Relaxed surfaces of Cs2Bi6C14Pb (P1)

Miller indices refer to the conventional cell with roughly a = 6.5 Å, b = 14.5 Å, c = 6.5 Å, alpha = 90.0°, beta = 119.8°, gamma = 90.0°. A slab's termination, or an adsorbate's site, needn't be the most stable one. Unless it was free, the lattice is the bulk crystal's, which may come from another functional.

A (010) slab (6 Bi, 14 C, 2 Cs and 1 Pb atoms), relaxed in r2SCAN+rVV10 with the first 4 atoms held:
23
Lattice="6.5344 0 0 3.2745 5.6674 0 0 0 27.5844" pbc="T T F"
Bi 0.55 0.933 12.204
Bi 4.648 2.894 13.69
Bi 6.748 5.431 13.698
Pb 1.622 2.767 14.413
Cs 3.282 5.661 8.342
Bi 1.658 2.848 10.106
Bi 4.708 2.758 10.657
Bi 6.592 5.427 10.663
Cs 3.266 5.608 16.311
C 5.211 0.212 19.432
C 3.812 0.482 19.416
C 1.014 1.022 19.427
C 6.147 1.293 19.43
C 3.348 1.831 19.413
C 1.948 2.101 19.415
C 5.683 2.642 19.415
C 4.282 2.909 19.414
C 8.016 3.45 19.417
C 6.617 3.72 19.414
C 3.818 4.259 19.428
C 8.951 4.529 19.431
C 6.153 5.069 19.414
C 4.753 5.339 19.426

A (10-1) slab (24 Bi, 56 C, 8 Cs and 4 Pb atoms), relaxed in r2SCAN+rVV10 with the first 29 atoms held:
92
Lattice="6.5454 0 0 -0.0239 14.323 0 0 0 38.4722" pbc="T T F"
C 5.583 7.173 15.731
Bi 4.724 12.783 15.789
Bi 4.826 1.477 15.885
C 1.844 7.173 16.271
C 3.245 7.174 16.541
C 6.049 7.173 17.076
C 0.909 7.173 17.347
C 3.71 7.174 17.887
C 5.111 7.174 18.156
Pb 3.224 2.194 18.437
Cs 6.504 4.054 18.434
Cs 6.514 10.293 18.427
Bi 3.253 12.195 18.435
Bi 1.076 14.307 18.426
C 1.377 7.174 18.697
C 2.777 7.174 18.966
C 5.578 7.175 19.506
C 0.438 7.175 19.777
C 3.243 7.175 20.312
C 4.643 7.176 20.583
Bi 4.848 1.472 20.993
C 0.905 7.176 21.122
Bi 4.737 12.78 21.082
C 2.307 7.176 21.389
Bi 1.447 12.786 21.447
Bi 1.55 1.48 21.542
C 5.113 7.176 21.929
C 6.514 7.176 22.199
C 2.773 7.176 22.734
Cs 2.564 9.706 7.707
C 5.656 7.157 8.367
C 0.33 7.159 8.596
C 3.194 7.123 8.978
C 4.555 7.152 9.268
Bi 5.297 14.027 9.413
C 0.933 7.172 9.867
Bi 5.987 11.09 9.859
Bi 1.651 0.49 10.115
C 2.335 7.163 10.095
Cs 3.542 4.029 10.277
C 5.102 7.181 10.637
C 6.508 7.188 10.909
Bi 2.153 12.037 11.133
C 2.781 7.188 11.453
C 4.179 7.186 11.717
Pb 0.13 2.073 12.26
C 0.436 7.19 12.258
Bi 4.625 14.117 12.4
C 1.839 7.191 12.522
Bi 6.289 11.564 12.846
C 4.649 7.187 13.064
C 6.05 7.186 13.325
C 2.309 7.187 13.862
C 3.714 7.185 14.127
C 6.521 7.179 14.664
C 1.376 7.18 14.93
Bi 1.367 1.943 15.07
C 4.181 7.177 15.47
Bi 1.583 13.295 15.488
C 4.179 7.173 23
C 0.438 7.14 23.538
C 1.837 7.127 23.805
Bi 0.036 11.895 23.97
Cs 3.912 3.915 24.228
C 4.65 7.117 24.346
Pb 0.7 2.137 24.435
Bi 5.012 0.028 24.578
C 6.052 7.084 24.613
Cs 3.278 10.306 24.703
C 2.31 7.032 25.146
C 3.713 7.021 25.413
C 6.523 6.955 25.949
Bi 2.093 14.229 25.885
C 1.381 6.924 26.211
C 4.186 6.864 26.752
C 5.583 6.827 27.012
C 1.861 6.749 27.548
Bi 5.833 0.1 27.556
C 3.266 6.71 27.82
Pb 3.249 1.724 28.046
Bi 5.125 11.547 28.08
C 6.033 6.631 28.355
Bi 1.912 11.509 28.406
C 0.89 6.588 28.575
C 3.821 6.498 29.173
C 5.178 6.457 29.462
Cs 6.4 3.558 29.754
C 1.486 6.364 29.84
C 2.712 6.351 30.039
Bi 1.95 14.069 30.004
Bi 3.814 11.834 30.772
Cs 6.489 8.917 30.891

A (01-1) slab (18 Bi, 42 C, 6 Cs and 3 Pb atoms), relaxed in r2SCAN+rVV10 with the first 29 atoms held:
69
Lattice="6.5381 0 0 -3.2757 15.3959 0 0 0 31.9888" pbc="T T F"
C -0.47 8.94 12.957
Bi 1.388 14.985 12.994
Bi -1.639 14.455 13.26
C 2.33 9.137 13.459
Cs 3.252 5.835 13.591
C 3.734 9.237 13.712
C -0.002 9.434 14.21
Bi 0.209 3.377 14.398
C 1.399 9.533 14.462
C 4.203 9.731 14.965
C -0.933 9.829 15.213
Bi 0.089 0.561 15.474
C 1.871 10.027 15.715
Bi 3.832 2.41 15.998
C 3.272 10.127 15.967
C -0.465 10.323 16.466
Cs 0.003 13.72 16.579
C 0.94 10.422 16.718
Pb 4.887 5.142 16.903
C 3.739 10.621 17.22
Bi 1.361 4.516 17.266
C -1.398 10.719 17.472
C 1.41 10.918 17.976
C 2.81 11.017 18.227
Bi 1.405 1.666 18.264
Bi 4.916 1.137 18.529
C -0.929 11.215 18.729
Cs -0.006 7.913 18.861
C 0.476 11.314 18.982
Cs 2.453 4.399 8.071
C -0.865 6.8 8.484
C 0.355 6.94 8.666
C 3.212 7.104 9.016
Bi 3.736 0.818 9.127
C 4.569 7.224 9.274
C 0.955 7.516 9.801
C 2.355 7.621 10.003
Bi 1.825 13.838 10.222
C -1.419 7.832 10.499
Bi 1.031 0.343 10.594
Cs -1.365 11.428 10.628
C -0.012 7.957 10.742
C 2.802 8.21 11.226
Pb 0.219 3.275 11.334
C 4.198 8.302 11.475
Bi 3.897 2.307 11.803
C 0.462 8.528 11.969
C 1.861 8.641 12.21
C -1.869 8.834 12.719
C 3.279 11.567 19.451
Bi 3.414 5.053 19.673
C -1.858 11.679 19.693
C 0.947 11.92 20.184
C 2.342 12.047 20.407
C -1.378 12.312 20.885
C 0.025 12.448 21.124
Bi 3.389 2.469 21.243
Pb 2.617 7.3 21.602
C 2.794 12.707 21.585
Bi 0.084 5.49 21.706
C -2.348 12.83 21.785
C 0.572 13.14 22.294
C 1.929 13.271 22.531
C -1.737 13.483 22.864
Bi 0.977 3.022 23.086
C -0.522 13.638 23.084
Bi 4.521 6.369 23.757
Bi 3.76 3.526 24.1
Cs 1.968 15.285 24.649

A (01-1) slab (24 Bi, 56 C, 8 Cs and 4 Pb atoms), relaxed in r2SCAN+rVV10 with the first 26 atoms held:
92
Lattice="6.5381 0 0 -3.2757 15.3959 0 0 0 37.2583" pbc="T T F"
C 1.871 10.027 15.715
Bi 3.832 2.41 15.998
C 3.272 10.127 15.967
C -0.465 10.323 16.466
Cs 0.003 13.72 16.579
C 0.94 10.422 16.718
Pb 4.887 5.142 16.903
C 3.739 10.621 17.22
Bi 1.361 4.516 17.266
C -1.398 10.719 17.472
C 1.41 10.918 17.976
C 2.81 11.017 18.227
Bi 1.405 1.666 18.264
Bi 4.916 1.137 18.529
C -0.929 11.215 18.729
Cs -0.006 7.913 18.861
C 0.476 11.314 18.982
C 3.278 11.512 19.48
Bi 3.489 5.454 19.667
C -1.859 11.611 19.732
C 0.945 11.808 20.234
C 2.347 11.906 20.482
Bi 3.369 2.638 20.744
C -1.387 12.105 20.985
C 0.014 12.204 21.236
Bi 0.574 4.488 21.268
Cs 2.506 4.096 8.12
C -0.865 6.467 8.658
C 0.353 6.623 8.838
Bi 3.363 0.348 9.111
C 3.212 6.802 9.177
C 4.57 6.932 9.429
C 0.956 7.259 9.938
C 2.355 7.378 10.131
Cs -1.782 11.089 10.36
Bi 1.415 13.43 10.427
C -1.418 7.6 10.623
Bi -2.599 15.221 10.675
C -0.011 7.745 10.858
Pb -0.033 2.79 11.258
C 2.803 8.036 11.319
Bi 3.505 2.039 11.629
C 4.2 8.123 11.572
C 0.462 8.387 12.049
C 1.863 8.521 12.278
C 4.671 8.721 12.784
C -0.468 8.843 13.02
Bi 0.923 14.82 13.061
Bi -1.982 13.822 13.292
Cs 3.099 5.494 13.379
C 2.333 9.081 13.5
C 3.736 9.18 13.749
C 0.002 9.402 14.239
Bi 0.083 3.122 14.339
C 1.4 9.511 14.481
C 4.204 9.715 14.981
C -0.934 9.817 15.225
Bi 0.079 0.351 15.463
C 2.816 12.433 21.716
Cs 0.008 0.468 21.772
C -2.32 12.535 21.966
Pb 1.701 7.166 22.245
C 0.481 12.779 22.449
C 1.88 12.902 22.684
Bi 4.743 6.576 22.753
C -1.851 13.139 23.174
C -0.448 13.284 23.397
Bi 4.637 3.664 23.578
Bi 1.683 3.108 23.773
C 2.351 13.549 23.866
C -2.783 13.678 24.1
Cs 2.961 10.24 24.346
C 0.021 13.998 24.535
C 1.422 14.145 24.757
Bi 0.377 7.03 25.044
C -2.312 14.448 25.208
C -0.916 14.61 25.411
C 1.902 14.933 25.853
C 3.307 15.095 26.072
C 2.812 0.033 26.485
Bi 0.255 4.399 26.523
C 4.209 0.171 26.674
Pb -0.581 9.322 26.81
Bi 3.403 7.543 26.928
C 0.59 0.535 27.146
C 1.947 0.71 27.352
C 4.82 0.944 27.672
C 6.037 1.113 27.887
Bi 4.28 5.02 28.212
Bi 1.281 8.386 29.001
Bi 0.451 5.564 29.379
Cs 2.038 2.061 29.941

A (100) slab (18 Bi, 42 C, 6 Cs and 3 Pb atoms), relaxed in r2SCAN+rVV10 with the first 29 atoms held:
69
Lattice="6.5344 0 0 0.0063 14.323 0 0 0 32.8406" pbc="T T F"
C 0.481 7.171 13.046
C 5.612 7.171 13.316
C 2.817 7.172 13.857
C 1.418 7.173 14.127
Bi 3.371 1.562 14.173
Bi 3.501 12.868 14.198
Cs 0.016 4.054 14.4
Cs 0.014 10.293 14.379
C 5.147 7.174 14.669
C 3.749 7.173 14.938
Bi 0.571 0.041 15.365
C 0.953 7.175 15.48
C 6.084 7.176 15.75
C 3.285 7.176 16.287
C 1.886 7.177 16.557
C 5.62 7.177 17.099
Bi 4.701 1.573 17.204
Bi 1.667 2.157 17.242
Pb 1.65 12.158 17.202
Bi 4.675 12.881 17.328
C 4.219 7.177 17.364
C 1.419 7.179 17.906
C 0.021 7.179 18.176
C 3.755 7.18 18.713
C 2.352 7.181 18.983
C 6.091 7.181 19.525
Bi 0.111 1.572 19.841
C 4.692 7.182 19.794
Cs 3.289 10.303 20.046
Cs 3.399 9.75 7.939
Cs 2.869 4.327 8.222
Bi 1.134 0.776 8.418
C 6.011 7.029 8.372
C 4.786 7 8.579
C 1.938 7.129 8.963
Bi 0.543 12.193 9.074
Bi 4.149 0.515 9.202
C 0.582 7.1 9.254
C 4.192 7.082 9.861
C 2.793 7.131 10.085
C 0.03 7.124 10.623
C 5.163 7.123 10.899
Pb 4.401 12.301 10.863
Bi 0.921 1.722 11.302
Bi 4.481 2.545 11.381
C 2.345 7.153 11.441
C 0.951 7.156 11.701
Bi 0.687 13.092 11.96
C 4.683 7.158 12.246
C 3.284 7.162 12.513
C 1.886 7.134 20.326
Bi 0.229 12.934 20.323
C 0.486 7.131 20.592
C 4.222 7.086 21.135
C 2.826 7.054 21.395
Bi 3.565 1.897 21.731
C 0.011 7.001 21.935
C 5.143 6.961 22.207
Pb 4.275 13.296 22.266
Bi 6.222 3.193 22.43
C 2.377 6.877 22.737
C 0.982 6.847 22.965
Bi 0.661 12.976 23.349
C 4.599 6.735 23.549
C 3.241 6.667 23.826
Bi 1.497 1.408 24.008
C 0.368 6.625 24.201
C 5.689 6.537 24.463
Cs 3.621 4.359 25.607

A (100) slab (24 Bi, 56 C, 8 Cs and 4 Pb atoms), relaxed in r2SCAN+rVV10 with the first 29 atoms held:
92
Lattice="6.5344 0 0 0.0063 14.323 0 0 0 38.508" pbc="T T F"
C 6.084 7.176 15.75
C 3.285 7.176 16.287
C 1.886 7.177 16.557
C 5.62 7.177 17.099
Bi 4.701 1.573 17.204
Bi 1.667 2.157 17.242
Pb 1.65 12.158 17.202
Bi 4.675 12.881 17.328
C 4.219 7.177 17.364
C 1.419 7.179 17.906
C 0.021 7.179 18.176
C 3.755 7.18 18.713
C 2.352 7.181 18.983
C 6.091 7.181 19.525
Bi 0.111 1.572 19.841
C 4.692 7.182 19.794
Bi 0.241 12.878 19.865
Cs 3.289 10.303 20.046
Cs 3.29 4.063 20.068
C 1.887 7.183 20.336
C 0.489 7.183 20.606
Bi 3.845 0.051 21.032
C 4.227 7.185 21.147
C 2.824 7.185 21.417
C 0.025 7.185 21.955
C 5.161 7.186 22.225
C 2.36 7.187 22.766
Bi 1.441 1.582 22.871
Pb 4.924 12.168 22.87
Cs 3.32 9.753 7.968
Cs 2.844 4.294 8.214
Bi 1.096 0.701 8.397
C 6.014 7.008 8.388
C 4.788 6.988 8.594
C 1.941 7.097 8.98
Bi 0.322 12.13 8.967
Bi 4.103 0.432 9.236
C 0.584 7.077 9.27
C 4.195 7.069 9.876
C 2.796 7.111 10.1
C 0.034 7.112 10.639
C 5.166 7.112 10.914
Pb 4.291 12.253 10.944
Bi 0.898 1.587 11.287
Bi 4.51 2.568 11.33
C 2.348 7.145 11.456
C 0.954 7.152 11.718
Bi 0.657 12.93 11.871
C 4.688 7.15 12.261
C 3.287 7.158 12.526
C 0.483 7.177 13.066
C 5.617 7.164 13.332
C 2.819 7.175 13.869
Bi 3.424 1.633 14.102
C 1.42 7.188 14.138
Cs 0.101 4.032 14.259
Bi 3.36 12.962 14.289
Cs 6.167 10.303 14.395
C 5.148 7.163 14.679
C 3.75 7.171 14.946
Bi 0.668 14.312 15.301
C 0.953 7.184 15.485
Bi 4.992 2.181 22.908
C 0.961 7.146 23.024
Bi 1.45 12.882 23.049
C 4.693 7.087 23.563
C 3.296 7.068 23.829
C 0.494 6.97 24.358
C 5.625 6.921 24.62
C 2.828 6.838 25.151
Bi 3.912 14.181 25.176
C 1.428 6.773 25.407
C 5.158 6.645 25.936
Bi 2.297 2.341 26.165
C 3.756 6.591 26.192
Cs 6.518 9.929 26.208
C 0.96 6.437 26.713
Bi 6.465 0.627 27.01
C 6.099 6.36 26.968
Bi 3.247 12.054 27.296
C 3.283 6.215 27.488
C 1.879 6.123 27.747
C 5.653 5.925 28.252
Bi 4.261 2.162 28.516
C 4.256 5.878 28.472
C 1.337 5.658 29.026
Pb 0.838 12.869 29.072
C 6.515 5.501 29.281
C 3.64 5.466 29.656
Bi 3.7 13.791 29.708
C 2.428 5.347 29.905
Cs 0.753 2.891 30.745

A (20-1) slab (24 Bi, 56 C, 8 Cs and 4 Pb atoms), relaxed in r2SCAN+rVV10 with the first 34 atoms held:
92
Lattice="11.3285 0 0 -0.0174 14.323 0 0 0 29.6922" pbc="T T F"
Bi 6.601 14.306 12.537
C 6.995 7.172 12.627
C 10.767 7.173 12.629
Bi 11.148 1.469 12.887
Bi 11.099 12.778 13.011
Cs 5.634 4.053 13.11
C 1.866 7.173 13.095
C 9.418 7.173 13.094
Cs 5.641 10.292 13.094
C 0.518 7.174 13.56
C 4.289 7.173 13.563
C 2.942 7.174 14.029
C 6.721 7.174 14.031
C 5.369 7.175 14.498
C 9.145 7.175 14.494
Bi 2.82 12.195 14.728
Pb 2.794 2.195 14.752
Bi 8.565 1.48 15.01
C 0.245 7.175 14.96
C 7.797 7.176 14.964
Bi 8.431 12.786 14.97
C 2.672 7.176 15.43
C 10.221 7.176 15.427
Bi 0.931 14.31 15.806
C 1.325 7.176 15.896
C 5.096 7.177 15.898
Bi 5.477 1.473 16.156
Bi 5.428 12.782 16.28
Cs 11.292 4.057 16.379
C 3.748 7.177 16.363
C 7.524 7.177 16.364
Cs 11.299 10.296 16.363
C 6.176 7.178 16.829
C 9.947 7.177 16.832
Cs 4.58 8.964 6.828
Bi 2.816 12.877 7.694
Pb 2.721 1.514 8.256
Bi 8.64 1.261 8.503
C 0.202 7.469 8.604
Bi 9.009 12.654 8.63
C 2.729 7.575 8.865
C 10.351 7.393 8.998
C 1.419 7.435 9.342
C 5.123 7.555 9.375
Bi 5.716 1.188 9.519
Cs 0.028 4.214 9.493
Bi 5.298 12.536 9.531
Bi 0.525 13.721 9.563
C 7.547 7.338 9.795
C 3.777 7.467 9.829
C 6.202 7.347 10.272
C 9.927 7.287 10.329
C 8.575 7.245 10.761
C 1.075 7.293 10.761
C 11.047 7.241 11.23
C 3.491 7.286 11.235
Pb 8.504 2.176 11.411
Bi 2.778 1.421 11.545
Bi 8.487 12.08 11.512
Bi 2.887 12.738 11.62
C 2.147 7.236 11.698
C 5.921 7.22 11.692
C 4.568 7.21 12.162
C 8.339 7.187 12.167
C 1.056 7.213 17.293
C 8.596 7.189 17.296
C 3.473 7.233 17.757
C 11.034 7.219 17.758
Pb 8.431 2.303 18.042
Bi 8.511 12.078 18.056
Bi 2.601 1.568 18.157
C 5.894 7.224 18.227
C 2.125 7.284 18.222
Bi 2.384 12.864 18.187
C 8.32 7.237 18.697
C 4.548 7.266 18.686
Bi 6.833 14.284 19.061
C 6.965 7.263 19.167
C 10.797 7.297 19.166
Bi 11.06 1.533 19.5
C 9.442 7.291 19.6
C 1.844 7.45 19.633
Bi 10.933 12.907 19.679
Cs 5.309 10.49 20.021
C 0.503 7.443 20.126
C 4.26 7.412 20.095
C 2.92 7.597 20.547
C 6.615 7.355 20.592
C 9.006 7.37 20.925
C 5.302 7.446 21.081
C 7.831 7.396 21.327
Cs 3.095 6.982 23.35

A (011) slab (18 Bi, 42 C, 6 Cs and 3 Pb atoms), relaxed in r2SCAN+rVV10 with the first 34 atoms held:
69
Lattice="6.5381 0 0 -3.2975 15.4087 0 0 0 33.6682" pbc="T T F"
C 5.129 5.377 13.193
C -0.008 5.278 13.445
Bi 0.535 12.947 13.455
C 2.793 5.079 13.943
Cs 3.252 1.684 14.042
C 4.198 4.979 14.195
Bi 1.619 10.287 14.431
Bi -1.892 10.855 14.599
C 0.459 4.781 14.697
C 1.86 4.681 14.948
C 4.668 4.481 15.451
C -0.47 4.382 15.703
Bi -1.937 13.617 15.82
Pb 1.59 14.321 15.984
C 2.33 4.183 16.204
Cs 3.261 7.481 16.349
C 3.734 4.082 16.456
C -0.002 3.885 16.955
Bi 0.072 9.868 17.073
C 1.399 3.785 17.206
C 4.203 3.586 17.708
C 5.605 3.488 17.956
Bi 0.192 12.658 18.214
C 1.871 3.289 18.458
C 3.272 3.189 18.71
Bi 3.815 10.859 18.72
C -0.465 2.991 19.208
Cs 3.235 15.004 19.307
C 0.94 2.891 19.46
Bi -1.639 8.199 19.696
Bi 1.388 8.766 19.864
C 3.739 2.692 19.962
C 5.14 2.592 20.213
C 1.41 2.392 20.716
Bi 0.653 0.119 8.217
Bi -1.634 12.827 8.928
Bi 1.405 13.44 9.197
Bi 4.845 0.815 10.38
C 1.458 6.85 10.474
Cs -0.394 9.5 10.57
Pb 1.449 1.683 10.665
C 2.673 6.709 10.686
C -0.992 6.567 11.037
C 0.367 6.384 11.271
Bi 3.251 12.389 11.526
C 3.286 6.11 11.788
C 4.684 6 11.991
C 0.909 5.745 12.472
C 2.316 5.633 12.716
Bi -3.202 15.182 12.727
C 2.808 2.248 20.938
Bi 1.565 11.506 21.231
C 5.608 1.993 21.42
Pb -1.655 12.177 21.381
C 0.474 1.871 21.656
Cs 0.155 5.351 21.879
C 3.274 1.555 22.098
C 4.667 1.409 22.32
Bi 3.412 7.731 22.256
C 0.949 1.103 22.769
C 2.355 0.929 22.978
C 5.117 0.596 23.404
Bi 3.516 10.418 23.46
C -0.023 0.463 23.588
C 2.898 0.073 24.037
C 0.957 15.284 24.246
C -2.708 15.072 24.558
C -1.494 14.876 24.742
Cs 0.505 12.474 25.181

A (011) slab (24 Bi, 56 C, 8 Cs and 4 Pb atoms), relaxed in r2SCAN+rVV10 with the first 34 atoms held:
92
Lattice="6.5381 0 0 -3.2975 15.4087 0 0 0 38.9333" pbc="T T F"
C -0.47 4.382 15.703
Bi -1.937 13.617 15.82
Pb 1.59 14.321 15.984
C 2.33 4.183 16.204
Cs 3.261 7.481 16.349
C 3.734 4.082 16.456
C -0.002 3.885 16.955
Bi 0.072 9.868 17.073
C 1.399 3.785 17.206
C 4.203 3.586 17.708
C 5.605 3.488 17.956
Bi 0.192 12.658 18.214
C 1.871 3.289 18.458
C 3.272 3.189 18.71
Bi 3.815 10.859 18.72
C -0.465 2.991 19.208
Cs 3.235 15.004 19.307
C 0.94 2.891 19.46
Bi -1.639 8.199 19.696
Bi 1.388 8.766 19.864
C 3.739 2.692 19.962
C 5.14 2.592 20.213
C 1.41 2.392 20.716
C 2.81 2.293 20.968
Bi 1.343 11.528 21.085
Pb -1.669 12.232 21.249
C 5.61 2.094 21.469
Cs 0.003 5.392 21.614
C 0.476 1.993 21.721
C 3.278 1.797 22.22
Bi 3.352 7.779 22.338
C 4.679 1.697 22.472
C 0.945 1.497 22.973
C 2.347 1.399 23.221
Bi 0.543 0.439 8.256
Bi -1.763 13.111 8.878
Bi 1.294 13.693 9.154
Bi 4.752 1.023 10.445
Cs -0.474 9.789 10.462
C 1.463 7.294 10.725
Pb 1.336 1.882 10.776
C 2.679 7.133 10.926
C -0.988 6.948 11.259
Bi 3.132 12.55 11.444
C 0.37 6.76 11.48
C 3.29 6.428 11.967
C 4.688 6.306 12.161
C 0.912 6.009 12.613
Bi 3.223 15.293 12.749
C 2.318 5.861 12.839
C 5.138 5.581 13.305
C -0.006 5.453 13.537
Bi 0.431 12.992 13.48
C 2.793 5.181 14.005
Cs 3.174 1.692 14.122
C 4.198 5.059 14.241
Bi 1.461 10.27 14.254
Bi -2.06 10.911 14.518
C 0.46 4.829 14.731
C 1.86 4.713 14.97
C 4.666 4.489 15.462
Bi 3.369 10.547 23.398
C 5.149 1.157 23.698
C 0.009 1.044 23.941
C 2.812 0.808 24.424
Bi 0.765 8.017 24.353
C 4.213 0.677 24.655
Cs -0.022 12.202 24.888
C 0.473 0.413 25.128
Bi 1.616 5.212 25.125
Bi 4.662 5.986 25.232
C 1.876 0.282 25.36
C 4.682 0 25.817
C 2.783 15.261 26.039
Bi -1.825 8.73 26.531
C -0.954 14.97 26.497
C 0.451 14.825 26.719
Pb 1.668 9.406 26.955
C 3.249 14.486 27.145
C -1.895 14.331 27.361
Cs 3.245 2.63 27.561
Bi -0.086 4.931 27.588
C 0.925 14.001 27.793
C 2.331 13.82 27.998
C -1.446 13.475 28.414
C -0.047 13.337 28.592
Bi 0.003 7.66 28.802
C 2.874 12.942 29.039
C -2.308 12.744 29.245
C 0.564 12.521 29.551
C 1.778 12.328 29.739
Cs 3.801 10.031 30.415

A (001) slab (18 Bi, 42 C, 6 Cs and 3 Pb atoms), relaxed in r2SCAN+rVV10 with the first 31 atoms held:
69
Lattice="6.5381 0 0 -0.0176 14.323 0 0 0 33.3581" pbc="T T F"
C 0.459 7.163 13.311
C 1.86 7.162 13.581
Bi 0.209 1.459 13.685
Bi 0.072 12.767 13.65
Cs 3.252 4.042 13.84
Cs 3.261 10.281 13.854
C 4.668 7.161 14.122
C 6.068 7.162 14.392
Bi 3.815 14.294 14.818
C 2.33 7.161 14.932
C 3.734 7.16 15.203
C -0.002 7.16 15.739
C 1.399 7.16 16.01
C 4.203 7.159 16.55
Pb 4.887 2.178 16.664
Bi 4.899 12.179 16.703
Bi 1.388 12.769 16.651
Bi 1.361 1.463 16.771
C 5.605 7.159 16.817
C 1.871 7.158 17.357
C 3.272 7.158 17.627
C 6.073 7.157 18.163
C 0.94 7.156 18.435
C 3.739 7.156 18.975
C 5.14 7.156 19.245
Bi 3.489 1.452 19.349
Bi 3.352 12.761 19.315
Cs 6.532 4.035 19.504
Cs 0.003 10.274 19.518
C 1.41 7.154 19.786
C 2.81 7.155 20.056
Cs 5.73 10.509 7.793
C 1.46 8.214 8.725
C 2.675 8.108 8.965
Bi 0.566 0.033 9.32
C 5.547 8.007 9.333
C 0.367 7.922 9.605
C 3.287 7.759 10.174
C 4.685 7.696 10.396
Pb 1.667 2.275 10.94
C 0.911 7.568 10.919
Bi 1.485 12.02 10.942
Bi 4.466 12.71 11.046
Bi 4.733 1.344 11.11
C 2.316 7.506 11.184
C 5.136 7.394 11.716
C -0.008 7.341 11.974
C 2.793 7.262 12.512
C 4.198 7.24 12.778
C 5.609 7.069 20.59
Bi 0.711 0.21 20.785
C 0.475 7.047 20.854
C 3.275 6.964 21.392
C 4.669 6.904 21.65
C 0.95 6.798 22.182
C 2.356 6.732 22.445
Bi 4.955 1.775 22.64
Pb 1.692 2.516 22.634
Bi 1.707 12.275 22.624
Bi 4.826 13.01 22.621
C 5.119 6.587 22.966
C 6.516 6.538 23.189
C 2.899 6.366 23.756
C 4.255 6.264 24.025
C 0.59 6.195 24.398
C 1.804 6.093 24.645
Bi 0.272 1.62 25.15
Bi 0.161 12.968 25.088
Cs 3.82 4.132 26.071

A (110) slab (18 Bi, 42 C, 6 Cs and 3 Pb atoms), relaxed in r2SCAN+rVV10 with the first 29 atoms held:
69
Lattice="6.5344 0 0 -3.2537 15.4123 0 0 0 31.9073" pbc="T T F"
C -0.914 11.832 12.707
C -2.315 11.93 12.954
Bi 3.495 2.738 13.184
C 1.419 12.13 13.457
Bi 0.571 4.558 13.719
C 0.021 12.229 13.708
C 3.755 12.428 14.207
Cs 0.008 0.41 14.299
C 2.352 12.528 14.458
Bi 1.667 7.216 14.687
Bi 4.701 6.659 14.866
C -0.443 12.728 14.962
C -1.842 12.828 15.212
C 1.887 13.028 15.716
C 0.489 13.127 15.966
Bi 4.668 3.901 16.09
Pb 1.643 3.182 16.239
C -2.307 13.328 16.469
Cs 3.29 10.028 16.613
C 2.824 13.427 16.72
C 0.025 13.625 17.22
Bi 0.111 7.627 17.318
C -1.374 13.725 17.471
C 2.36 13.925 17.974
C 0.959 14.023 18.221
Bi 0.235 4.831 18.45
C -1.841 14.223 18.724
Bi 3.845 6.651 18.986
C 3.295 14.322 18.975
Cs 1.688 12.698 7.396
C -1.922 10.096 8.349
C 3.393 10.143 8.577
Bi 1.858 3.13 8.76
Bi 4.926 3.519 8.763
C 0.539 10.319 8.912
C -0.82 10.436 9.18
Bi 1.671 0.242 9.541
Bi 5.124 0.666 9.592
C 2.793 10.602 9.765
C 1.394 10.695 9.972
C -1.367 10.925 10.46
Cs -0.017 7.559 10.731
C 3.763 11.013 10.722
Bi 3.177 4.681 10.981
C 0.949 11.213 11.227
C -0.446 11.323 11.464
C 3.288 11.522 11.97
Pb 0.134 15.392 12.003
C 1.888 11.619 12.217
C 0.49 14.452 19.491
C -0.912 14.537 19.743
Bi -1.419 9.48 19.861
Cs 3.267 2.461 20.028
Bi 1.668 8.976 20.244
C 2.824 14.69 20.266
C 1.43 14.742 20.523
C -1.389 14.873 21.051
C -2.795 14.929 21.322
Bi 1.781 6.252 21.618
Pb 5.035 5.555 21.668
C 0.984 15.022 21.852
C -0.42 15.087 22.074
Bi 3.704 10.071 22.425
C 3.195 15.146 22.673
C 1.835 15.151 22.968
C -1.014 15.304 23.331
C -2.236 15.302 23.545
Bi 3.712 7.394 23.709
Cs 0.556 12.453 23.866
